Relaxed surfaces of SiF4 (I-43m)

Miller indices refer to the conventional cell with roughly a = 5.5 Å. A slab's termination, or an adsorbate's site, needn't be the most stable one. Unless it was free, the lattice is the bulk crystal's, which may come from another functional.

A (110) slab (16 F and 4 Si atoms), relaxed in r2SCAN:
20
Lattice="4.6486 0 0 -1.5495 4.3828 0 0 0 27.6564" pbc="T T F"
F 2.585 3.656 6.845
F 1.56 0.01 8.121
F -0.511 1.474 8.121
Si 3.097 4.379 8.126
F 2.579 3.647 9.404
F 1.027 1.453 10.653
Si 1.547 2.188 11.929
F 3.108 2.188 11.929
F 1.027 3.66 11.929
F 1.026 1.451 13.203
F 2.576 3.642 14.453
F 4.126 1.468 15.727
F 0.009 4.379 15.727
Si 3.096 4.379 15.728
F 2.577 3.644 17.003
F 1.029 1.456 18.253
Si 1.547 2.188 19.53
F 3.11 2.201 19.535
F 1.039 3.666 19.535
F 1.036 1.465 20.811

A (321) slab (32 F and 8 Si atoms), relaxed in r2SCAN with the first 15 atoms held:
40
Lattice="4.6486 0 0 -1.5495 11.5957 0 0 0 26.1714" pbc="T T F"
F 2.579 0.544 11.164
F 2.579 3.047 11.646
F 0.012 1.657 12.127
Si 3.099 1.657 12.127
F 1.029 5.52 12.138
F 2.579 7.998 12.598
F 2.579 10.502 13.08
F 2.579 1.378 13.573
F 0.012 9.111 13.562
Si 3.099 9.111 13.562
F 4.128 3.857 14.033
F -0.52 6.361 14.515
Si 0 4.97 14.997
F 1.561 4.97 14.997
F 2.579 8.833 15.008
F 4.049 1.371 6.861
F 4.055 3.873 7.344
Si -0.08 2.481 7.822
F 1.484 2.484 7.799
F -0.531 8.823 8.29
F -0.535 11.324 8.765
F 1.543 9.946 9.241
F 4.074 2.204 9.278
Si -0.02 9.933 9.254
F 1.047 4.69 9.72
F 1.053 7.187 10.202
Si 1.558 5.795 10.697
F 3.12 5.795 10.691
F -0.529 9.66 10.705
F -0.501 11.303 15.472
F 1.047 2.217 15.966
Si 1.564 0.82 16.437
F 3.126 0.84 16.436
F -0.52 4.697 16.44
F 1.115 7.164 16.908
F 1.12 9.682 17.393
F 1.058 0.546 17.885
Si 1.634 8.285 17.861
F 3.198 8.285 17.852
F 1.148 8.006 19.314

A (211) slab (24 F and 6 Si atoms), relaxed in r2SCAN with the first 13 atoms held:
30
Lattice="4.6486 0 0 0 7.5912 0 0 0 26.885" pbc="T T F"
F 2.579 2.521 11.243
F 2.579 5.07 11.243
F 1.029 0 11.259
F 0.012 3.796 11.979
Si 3.099 3.796 11.979
F 4.128 1.275 13.434
F 4.128 6.316 13.434
F 2.579 3.796 13.451
Si 0 0 14.17
F 1.561 0 14.17
F 4.128 0 15.642
F 1.029 2.521 15.626
F 1.029 5.07 15.626
F 4.029 2.52 6.861
F 4.029 5.071 6.861
F 1.464 3.796 7.563
Si 4.549 3.796 7.591
F 1.037 1.272 9.042
F 1.037 6.319 9.042
F 4.06 3.796 9.076
Si 1.549 0 9.788
F 3.112 0 9.776
Si 1.549 3.796 16.364
F 3.111 3.796 16.352
F 2.67 1.283 17.821
F 1.035 3.796 17.835
F 2.67 6.308 17.821
F 0.105 0 18.527
Si 3.19 0 18.541
F 2.707 0 20.022

A (100) slab (24 F and 6 Si atoms), relaxed in r2SCAN:
30
Lattice="5.3678 0 0 0 5.3678 0 0 0 28.9423" pbc="T T F"
F 4.47 0.898 6.82
F 0.898 4.47 6.82
Si 0 0 7.724
F 0.906 0.906 8.619
F 4.462 4.462 8.619
F 3.586 1.782 9.535
F 1.782 3.586 9.535
Si 2.684 2.684 10.434
F 1.782 1.782 11.334
F 3.586 3.586 11.334
F 4.466 0.902 12.225
F 0.902 4.466 12.225
Si 0 0 13.126
F 0.902 0.902 14.027
F 4.466 4.466 14.027
F 3.586 1.782 14.915
F 1.782 3.586 14.915
Si 2.684 2.684 15.816
F 1.782 1.782 16.717
F 3.586 3.586 16.717
F 4.466 0.902 17.608
F 0.902 4.466 17.608
Si 0 0 18.508
F 0.902 0.902 19.408
F 4.465 4.465 19.408
F 3.59 1.778 20.324
F 1.778 3.59 20.324
Si 2.684 2.684 21.218
F 1.786 1.786 22.123
F 3.582 3.582 22.123
